Relaxed point defects in ScPtGe (Pnma)

Each is one defect in a periodic cell, named by the atoms that it adds and removes. Nearby atoms may have rearranged, and its site needn't be the most stable one. Unless it was free, the lattice is the bulk crystal's, which may come from another functional.

One Pt vacancy (Ge16Pt15Sc16), relaxed in r2SCAN:
47
Lattice="-6.6405 0 7.4348 6.6405 -8.4372 0 13.281 -16.8745 14.8696" pbc="T T T"
Ge -1.321 -1.051 3.005
Pt -1.375 -3.164 4.33
Ge 7.948 -11.597 4.388
Pt 5.298 -7.383 4.363
Sc 3.292 -5.272 5.229
Sc -3.348 -1.056 5.229
Sc 6.585 -9.535 5.876
Sc 0.015 -5.233 5.918
Pt 8.581 -11.585 6.822
Pt 1.929 -7.383 6.82
Ge 4.597 -7.383 6.752
Ge -2.023 -3.175 6.75
Pt 4.682 -9.493 8.046
Pt -2.095 -5.308 8.031
Ge 8.694 -13.699 8.136
Ge 2.054 -9.503 8.136
Sc 6.653 -11.588 8.963
Sc 0.056 -7.383 9.019
Sc 3.297 -11.661 9.61
Sc 9.944 -15.82 9.675
Ge -1.321 -5.277 10.44
Pt 7.984 -13.718 10.531
Pt 1.343 -9.485 10.531
Ge 5.327 -9.493 10.46
Ge 14.588 -20.042 11.823
Pt 11.877 -15.82 11.783
Pt 5.266 -11.602 11.765
Ge 8.01 -15.82 11.958
Sc 9.963 -13.75 12.7
Sc 3.322 -9.452 12.7
Sc 6.585 -13.668 13.311
Sc 13.296 -17.969 13.353
Ge 11.551 -15.82 14.23
Ge 4.618 -11.59 14.185
Pt 15.221 -20.054 14.256
Ge 15.21 -22.295 15.466
Pt 11.186 -17.894 15.466
Ge 8.569 -17.782 15.466
Pt 4.682 -13.709 15.481
Sc 13.293 -20.052 16.398
Sc 6.637 -15.82 16.412
Sc 9.937 -19.979 17.045
Sc 16.606 -24.257 17.086
Ge 5.327 -13.71 17.895
Pt 14.655 -22.146 17.965
Pt 8.015 -17.931 17.965
Ge 14.531 -24.257 19.273
